Relaxed surfaces of GeMg8Sb (Pmmm)

Miller indices refer to the conventional cell with roughly a = 4.5 Å, b = 4.5 Å, c = 11.8 Å. A slab's termination, or an adsorbate's site, needn't be the most stable one. Unless it was free, the lattice is the bulk crystal's, which may come from another functional.

A (001) slab (2 Ge, 16 Mg and 2 Sb atoms), relaxed in r2SCAN+rVV10:
20
Lattice="6.3228 0 0 0.094 6.3221 0 0 0 26.0846" pbc="T T F"
Sb 4.813 4.742 7.384
Mg 3.212 3.164 9.094
Mg 6.414 6.319 9.094
Mg 6.362 3.169 9.191
Mg 3.263 6.314 9.191
Mg 1.604 1.581 11.328
Mg 4.766 1.581 11.405
Mg 1.651 4.742 11.405
Mg 4.813 4.742 11.482
Ge 0 0 13.042
Ge 3.208 3.161 13.042
Mg 1.604 1.581 14.603
Mg 4.766 1.581 14.68
Mg 1.651 4.742 14.68
Mg 4.813 4.742 14.757
Mg 3.153 0.008 16.893
Mg 0.055 3.153 16.893
Mg 0.003 0.003 16.991
Mg 3.205 3.158 16.991
Sb 1.604 1.581 18.701

A (001) slab (1 Ge, 8 Mg and 1 Sb atoms), relaxed in r2SCAN+rVV10 with the first 3 atoms held:
10
Lattice="4.4375 0 0 0 4.504 0 0 0 24.1567" pbc="T T F"
Mg 2.219 0 11.353
Mg 0 2.252 11.432
Ge 0 0 13.042
Sb 0 2.252 7.456
Mg 0 0 9.019
Mg 2.219 2.252 9.116
Mg 2.219 0 14.652
Mg 0 2.252 14.678
Mg 2.219 2.252 16.871
Mg 0 0 16.954

A (113) slab (5 Ge, 40 Mg and 5 Sb atoms), relaxed in r2SCAN+rVV10:
50
Lattice="6.3228 0 0 -3.0204 15.1107 0 0 0 24.6044" pbc="T T F"
Mg 4.646 0.379 7.161
Mg 1.513 0.368 7.313
Mg -0.018 3.108 7.336
Sb 1.56 5.667 7.292
Mg 3.153 8.29 7.315
Mg 3.087 3.154 7.394
Mg -0.003 8.216 7.417
Ge 0.059 13.243 7.419
Mg -1.526 10.971 7.521
Mg 1.573 10.987 7.58
Mg 0.037 6.087 9.742
Mg 3.16 6.156 9.723
Mg -1.484 13.377 9.661
Mg 1.658 13.48 9.667
Sb 4.749 3.595 9.83
Mg -0.057 1.063 9.866
Mg 3.104 1.125 9.887
Ge 3.225 11.162 9.857
Mg -1.56 8.878 10.02
Mg 1.581 8.96 10.042
Mg 1.608 11.414 12.116
Mg 3.114 4.117 12.245
Mg -1.575 11.455 12.18
Sb 1.51 1.604 12.302
Mg -0.057 4.155 12.281
Ge 0 9.159 12.302
Mg 0.057 14.164 12.324
Mg 1.575 6.864 12.425
Mg 3.209 14.202 12.359
Mg 4.715 6.905 12.488
Mg -1.581 9.359 14.562
Mg 1.56 9.441 14.584
Mg -0.083 2.083 14.717
Mg 3.077 2.145 14.738
Ge 3.098 7.157 14.747
Sb 1.573 14.724 14.775
Mg 4.665 4.838 14.937
Mg 1.484 4.942 14.944
Mg -0.037 12.232 14.863
Mg 3.163 12.163 14.881
Mg 4.75 7.332 17.024
Mg 1.526 7.348 17.084
Mg 6.256 0.054 17.21
Ge -0.059 5.076 17.186
Mg 0.003 10.103 17.187
Mg 3.039 0.1 17.269
Mg 1.508 2.84 17.291
Mg 3.17 10.028 17.289
Sb -1.56 12.651 17.312
Mg 4.697 2.829 17.443
